Relaxed surfaces of GeTe2 (Fdd2)

Miller indices refer to the conventional cell with roughly a = 13.3 Å, b = 25.5 Å, c = 7.7 Å. A slab's termination, or an adsorbate's site, needn't be the most stable one. Unless it was free, the lattice is the bulk crystal's, which may come from another functional.

A (110) slab (12 Ge and 24 Te atoms), relaxed in r2SCAN+rVV10 with the first 12 atoms held:
36
Lattice="7.6347 0 0 0 14.4825 0 0 0 25.5147" pbc="T T F"
Te 7.36 11.718 10.821
Te 4.511 8.89 11.148
Te 3.172 12.923 11.55
Te 2.602 2.458 11.57
Ge 1.784 4.824 12.199
Ge 5.601 12.76 12.443
Te 6.42 0.644 13.072
Te 6.99 4.662 13.092
Te 0.694 8.695 13.494
Te 3.542 5.867 13.821
Te 5.081 11.203 14.433
Te 1.634 12.49 15.005
Te 4.124 7.871 7.112
Te 2.73 2.736 7.288
Te 6.682 8.578 7.682
Te 4.311 11.775 7.692
Te 1.69 0.404 8.196
Ge 3.851 13.793 9.198
Te 5.768 1.05 9.447
Ge 5.691 10.334 9.365
Ge 4.039 3.011 9.518
Te 5.619 5.043 9.649
Ge 3.85 6.964 9.555
Te 1.406 6.262 10.026
Ge 7.474 10.499 15.112
Ge 7.58 0.059 15.341
Ge 2.038 7.409 15.287
Ge 7.61 3.967 15.543
Te 1.672 1.98 15.713
Te 5.288 3.642 16.679
Te 3.638 8.905 16.684
Te 0.667 6.005 16.983
Te 6.075 13.961 17.369
Ge 2.252 11.054 17.533
Te 7.44 9.883 17.575
Ge 4.658 1.525 17.998

A (110) slab (18 Ge and 36 Te atoms), relaxed in r2SCAN+rVV10 with the first 23 atoms held:
54
Lattice="7.6347 0 0 0 14.4825 0 0 0 31.4565" pbc="T T F"
Ge 1.784 4.824 12.199
Ge 5.601 12.76 12.443
Te 6.42 0.644 13.072
Te 6.99 4.662 13.092
Te 0.694 8.695 13.494
Te 3.542 5.867 13.821
Te 5.081 11.203 14.433
Te 1.634 12.49 15.005
Ge 7.51 10.563 15.077
Ge 7.615 0 15.292
Ge 1.889 7.241 15.292
Ge 7.51 3.919 15.507
Te 1.634 1.993 15.579
Te 5.081 3.279 16.151
Te 3.542 8.615 16.763
Te 0.694 5.788 17.09
Te 6.99 9.821 17.491
Te 6.42 13.838 17.512
Ge 5.601 1.722 18.141
Ge 1.784 9.658 18.385
Te 3.172 1.559 19.034
Te 2.602 12.024 19.014
Te 4.511 5.592 19.436
Te 4.048 7.846 7.211
Te 2.45 2.755 7.543
Te 6.6 8.584 7.779
Te 3.974 11.601 7.846
Te 1.535 0.324 8.327
Ge 3.749 13.743 9.238
Te 5.673 1.005 9.392
Ge 5.524 10.264 9.478
Ge 3.82 6.917 9.646
Ge 3.914 2.911 9.683
Te 5.523 4.943 9.667
Te 1.362 6.215 10.038
Te 7.266 11.788 10.66
Te 4.485 8.768 11.343
Te 3.13 13.017 11.643
Te 2.673 2.399 11.892
Te 7.401 2.835 19.682
Te 1.063 8.001 20.27
Te 5.214 9.248 20.815
Ge 3.425 7.283 21.055
Ge 5.864 4.288 21.203
Ge 3.731 11.415 21.263
Ge 3.77 0.837 21.47
Te 5.473 13.32 21.632
Te 1.459 0.561 22.637
Te 7.387 5.844 22.621
Te 4.575 2.831 22.916
Te 2.137 10.85 23.218
Ge 5.919 7.997 23.371
Te 3.51 6.755 23.533
Ge 0.737 12.91 23.874
